Relaxed structures: Fm-3m TiN(100) on Pm-3m CsAu(100)

4 cells of TiN(100) on 2 of CsAu(100), with [01-1] along [011]; the film is strained by −0.5% and −0.5% in the plane and +0.4% along its normal. The learned potential PET-MAD placed the film on the substrate, for up to three pairs of terminations. DFT then relaxed up to 6 Å on each side of the interface, with the rest of the substrate held and the rest of the film rigid, and the same atoms of each slab alone.

The interface (12 Au, 12 Cs, 24 N and 24 Ti atoms), relaxed in r2SCAN+rVV10:
72
Lattice="4.2097 4.2097 0 -4.2097 4.2097 0 0 0 50.4" pbc="T T F"
Au 2.094 2.104 6.532
Cs 0.005 4.213 8.239
Cs -0.001 8.416 8.242
Au 2.099 6.317 10.312
Au 2.099 2.103 10.414
Cs 0 0 12.436
Cs 0 4.21 12.436
Au -2.105 2.105 14.541
Au 2.105 2.105 14.541
Cs 0 0 16.646
Cs 0 4.21 16.646
Au -2.105 2.105 18.751
Au 2.105 2.105 18.751
Cs 0 0 20.855
Cs 0 4.21 20.855
Au -2.105 2.105 22.96
Au 2.105 2.105 22.96
Cs 0 0 25.065
Cs 0 4.21 25.065
Au 2.102 2.106 27.196
Au 2.088 6.311 27.257
Cs -0.017 4.197 29.152
Cs 4.196 4.218 29.162
Au 2.063 6.312 30.564
N -0.253 2.145 33.205
N 1.83 4.232 33.194
N -2.38 4.265 33.189
N -0.286 6.354 33.181
Ti 1.831 6.353 33.268
Ti 1.833 2.144 33.36
Ti -0.275 4.248 33.352
Ti 3.935 4.25 33.352
N 1.832 2.144 35.33
N -0.273 4.25 35.328
N 3.937 4.249 35.328
N 1.831 6.354 35.32
Ti -0.288 2.144 35.367
Ti -2.378 4.234 35.366
Ti 1.832 4.263 35.366
Ti -0.259 6.354 35.366
Ti 1.831 2.143 37.429
Ti -0.274 4.248 37.423
Ti 3.936 4.248 37.424
Ti 1.831 6.353 37.423
N -0.273 2.144 37.48
N -2.379 4.249 37.479
N 1.831 4.247 37.48
N -0.274 6.353 37.479
Ti -0.275 2.143 39.587
N 1.832 2.142 39.557
Ti -2.38 4.248 39.587
N -0.273 4.247 39.557
Ti 1.83 4.248 39.587
N 3.937 4.247 39.557
Ti -0.275 6.353 39.587
N 1.832 6.352 39.557
N -0.274 2.141 41.691
Ti 1.83 2.141 41.671
N -2.378 4.246 41.691
Ti -0.275 4.246 41.671
N 1.831 4.246 41.691
Ti 3.935 4.246 41.671
N -0.274 6.351 41.691
Ti 1.83 6.351 41.671
Ti -0.273 2.14 43.677
Ti -2.378 4.245 43.677
Ti 1.832 4.245 43.677
Ti -0.273 6.35 43.677
N 1.833 2.143 43.865
N -0.272 4.248 43.865
N 3.938 4.248 43.865
N 1.833 6.353 43.865

The slab of Pm-3m CsAu(100) alone (12 Au and 12 Cs atoms), relaxed in r2SCAN+rVV10:
24
Lattice="4.2097 4.2097 0 -4.2097 4.2097 0 0 0 38.4" pbc="T T F"
Au 2.094 2.104 6.982
Cs 0.005 4.213 8.689
Cs -0.001 8.416 8.692
Au 2.099 6.317 10.762
Au 2.099 2.103 10.864
Cs 0 0 12.886
Cs 0 4.21 12.886
Au -2.105 2.105 14.991
Au 2.105 2.105 14.991
Cs 0 0 17.096
Cs 0 4.21 17.096
Au -2.105 2.105 19.201
Au 2.105 2.105 19.201
Cs 0 0 21.305
Cs 0 4.21 21.305
Au -2.105 2.105 23.41
Au 2.105 2.105 23.41
Cs 0 0 25.515
Cs 0 4.21 25.515
Au -2.101 2.103 27.566
Au 2.102 2.106 27.65
Cs -0.002 4.215 29.707
Cs 0.003 8.413 29.711
Au -2.097 2.101 31.398

The strained slab of Fm-3m TiN(100) alone (24 N and 24 Ti atoms), relaxed in r2SCAN+rVV10:
48
Lattice="4.2097 4.2097 0 -4.2097 4.2097 0 0 0 24" pbc="T T F"
N -0.273 2.145 6.665
N -2.377 4.25 6.665
N 1.832 4.25 6.665
N -0.273 6.355 6.665
Ti 1.832 2.145 6.84
Ti -0.273 4.25 6.84
Ti 3.937 4.25 6.84
Ti 1.832 6.355 6.84
N 1.833 2.145 8.817
N -0.273 4.25 8.817
N 3.937 4.25 8.817
N 1.833 6.355 8.817
Ti -0.272 2.145 8.855
Ti -2.377 4.25 8.855
Ti 1.832 4.25 8.855
Ti -0.272 6.355 8.855
Ti 1.833 2.146 10.91
Ti -0.272 4.25 10.91
Ti 3.938 4.25 10.91
Ti 1.833 6.355 10.91
N -0.272 2.145 10.97
N -2.377 4.25 10.97
N 1.833 4.25 10.97
N -0.272 6.355 10.97
N 1.834 2.145 13.046
N -0.271 4.25 13.046
N 3.939 4.25 13.046
N 1.834 6.355 13.046
Ti -0.273 2.146 13.077
Ti -2.378 4.251 13.077
Ti 1.832 4.251 13.077
Ti -0.273 6.356 13.077
N -0.272 2.144 15.181
Ti 1.832 2.144 15.16
N -2.376 4.249 15.181
Ti -0.273 4.249 15.16
N 1.833 4.249 15.181
Ti 3.937 4.249 15.16
N -0.271 6.354 15.181
Ti 1.832 6.354 15.16
Ti -0.271 2.143 17.167
Ti -2.376 4.248 17.167
Ti 1.834 4.248 17.167
Ti -0.271 6.353 17.167
N 1.835 2.146 17.355
N -0.27 4.251 17.355
N 3.94 4.251 17.355
N 1.835 6.356 17.355

The interface (12 Au, 12 Cs, 24 N and 24 Ti atoms), relaxed in r2SCAN+rVV10:
72
Lattice="4.2097 4.2097 0 -4.2097 4.2097 0 0 0 51.2" pbc="T T F"
Cs -4.191 4.191 6.516
Au -2.093 2.095 8.387
Au 2.098 2.116 8.386
Cs 0.002 4.21 10.319
Cs -4.203 4.207 10.507
Au -2.105 2.105 12.476
Au 2.105 2.105 12.476
Cs 0 0 14.58
Cs 0 4.21 14.58
Au -2.105 2.105 16.685
Au 2.105 2.105 16.685
Cs 0 0 18.79
Cs 0 4.21 18.79
Au -2.105 2.105 20.895
Au 2.105 2.105 20.895
Cs 0 0 23
Cs 0 4.21 23
Au -2.105 2.105 25.105
Au 2.105 2.105 25.105
Cs 0 4.205 27.08
Cs -0.002 0.005 27.341
Au -2.089 6.31 29.29
Au 2.085 6.308 29.29
Cs -0.004 4.184 30.951
N 0.021 2.035 33.978
N -2.081 4.137 33.978
N 2.123 4.137 33.978
N 0.021 6.238 33.978
Ti -2.084 6.242 34.143
Ti 2.126 6.241 34.143
Ti 0.021 8.346 34.13
Ti 0.022 4.136 34.188
N -2.084 6.242 36.126
N 2.126 6.242 36.126
N 0.021 8.345 36.119
Ti 0.021 2.028 36.162
Ti -2.086 4.137 36.161
N 0.022 4.136 36.153
Ti 2.13 4.137 36.162
Ti 0.021 6.244 36.161
Ti 0.022 4.136 38.229
Ti -2.084 6.242 38.225
Ti 2.126 6.242 38.225
Ti 0.021 8.346 38.224
N 0.021 2.03 38.278
N -2.084 4.137 38.278
N 2.127 4.137 38.278
N 0.021 6.242 38.278
Ti 0.021 2.032 40.386
Ti -2.083 4.137 40.386
N 0.023 4.136 40.356
Ti 2.126 4.137 40.386
N -2.082 6.241 40.356
Ti 0.021 6.242 40.386
N 2.128 6.241 40.356
N 0.023 8.346 40.356
N 0.023 2.03 42.49
N -2.082 4.135 42.49
Ti 0.021 4.135 42.47
N 2.128 4.135 42.49
Ti -2.084 6.24 42.47
N 0.023 6.24 42.49
Ti 2.126 6.24 42.47
Ti 0.021 8.345 42.47
Ti 0.023 2.03 44.476
Ti -2.081 4.135 44.476
Ti 2.128 4.135 44.476
Ti 0.024 6.239 44.476
N 0.024 4.137 44.664
N -2.081 6.242 44.664
N 2.129 6.242 44.664
N 0.024 8.347 44.664

The slab of Pm-3m CsAu(100) alone (12 Au and 12 Cs atoms), relaxed in r2SCAN+rVV10:
24
Lattice="4.2097 4.2097 0 -4.2097 4.2097 0 0 0 38.4" pbc="T T F"
Cs -4.191 4.191 6.923
Au -2.093 2.095 8.794
Au 2.098 2.116 8.793
Cs 0.002 4.21 10.725
Cs -4.203 4.207 10.914
Au -2.105 2.105 12.882
Au 2.105 2.105 12.882
Cs 0 0 14.987
Cs 0 4.21 14.987
Au -2.105 2.105 17.092
Au 2.105 2.105 17.092
Cs 0 0 19.197
Cs 0 4.21 19.197
Au -2.105 2.105 21.302
Au 2.105 2.105 21.302
Cs 0 0 23.406
Cs 0 4.21 23.406
Au -2.105 2.105 25.511
Au 2.105 2.105 25.511
Cs 0.001 4.207 27.481
Cs 4.207 4.211 27.696
Au -2.098 6.306 29.649
Au 2.096 6.318 29.651
Cs 0.007 4.196 31.425
